Relaxed point defects in W5N6 (P63/mcm)

Each is one defect in a periodic cell, named by the atoms that it adds and removes. Nearby atoms may have rearranged, and its site needn't be the most stable one. Unless it was free, the lattice is the bulk crystal's, which may come from another functional.

One interstitial Sc atom (N48ScW40), relaxed in r2SCAN with the lattice free:
89
Lattice="4.8849 8.4609 0 4.8849 -8.4609 0 0 0 -11.2811" pbc="T T T"
W 4.882 -5.62 -11.279
W 4.882 -2.814 -11.279
W 2.451 -1.411 -11.279
W 7.312 -1.411 -11.279
W 2.451 1.424 -11.279
W 7.312 1.424 -11.279
W 4.882 2.827 -11.279
W 4.882 5.633 -11.279
N 4.064 -7.039 -9.821
N 6.514 -5.627 -9.806
N 4.067 -4.223 -9.803
N 1.629 -2.821 -9.806
N 6.509 -2.815 -9.803
N 4.068 -1.404 -9.803
N 8.949 -1.409 -9.821
N 1.631 0.007 -9.821
N 6.502 0.007 -9.806
N 4.068 1.417 -9.803
N 6.509 2.828 -9.803
N 4.067 4.236 -9.803
W 4.882 -8.454 -8.531
W 4.889 -5.629 -8.472
W 2.441 -4.227 -8.464
W 7.326 -4.22 -8.464
W 4.882 -2.814 -8.466
W 2.44 -1.413 -8.472
W 7.315 -1.4 -8.472
W 4.878 0.007 -8.464
W 2.44 1.426 -8.472
W 7.315 1.413 -8.472
W 4.882 2.827 -8.466
W 4.889 5.642 -8.472
N 4.064 -7.039 -7.14
N 6.515 -5.626 -7.128
N 4.076 -4.224 -7.126
N 1.63 -2.822 -7.128
N 6.505 -2.806 -7.126
N 4.063 -1.411 -7.126
N 8.949 -1.409 -7.14
N 1.631 0.007 -7.14
N 6.501 0.007 -7.128
N 4.063 1.424 -7.126
N 6.505 2.819 -7.126
N 4.076 4.237 -7.126
Sc 4.882 -8.454 -5.639
W 4.882 -5.591 -5.639
W 4.882 -2.814 -5.639
W 2.476 -1.425 -5.639
W 7.287 -1.425 -5.639
W 2.476 1.438 -5.639
W 7.287 1.438 -5.639
W 4.882 2.827 -5.639
W 4.882 5.604 -5.639
N 3.249 -5.626 -4.15
N 5.687 -4.224 -4.152
N 3.258 -2.806 -4.152
N 8.134 -2.822 -4.15
N 5.7 -1.411 -4.152
N 3.263 0.007 -4.15
N 5.7 1.424 -4.152
N 3.258 2.819 -4.152
N 5.687 4.237 -4.152
N 5.699 -7.039 -4.137
N 0.814 -1.409 -4.137
N 8.132 0.007 -4.137
W 4.874 -5.629 -2.806
W 2.437 -4.22 -2.814
W 7.322 -4.227 -2.814
W 4.882 -2.814 -2.812
W 2.448 -1.4 -2.806
W 7.323 -1.413 -2.806
W 4.886 0.007 -2.814
W 2.448 1.413 -2.806
W 7.323 1.426 -2.806
W 4.882 2.827 -2.812
W 4.874 5.642 -2.806
W 4.882 -8.454 -2.746
N 5.699 -7.039 -1.456
N 3.249 -5.627 -1.471
N 5.696 -4.223 -1.475
N 3.254 -2.815 -1.475
N 8.134 -2.821 -1.471
N 0.814 -1.409 -1.456
N 5.695 -1.404 -1.475
N 3.261 0.007 -1.471
N 8.132 0.007 -1.456
N 5.695 1.417 -1.475
N 3.254 2.828 -1.475
N 5.696 4.236 -1.475
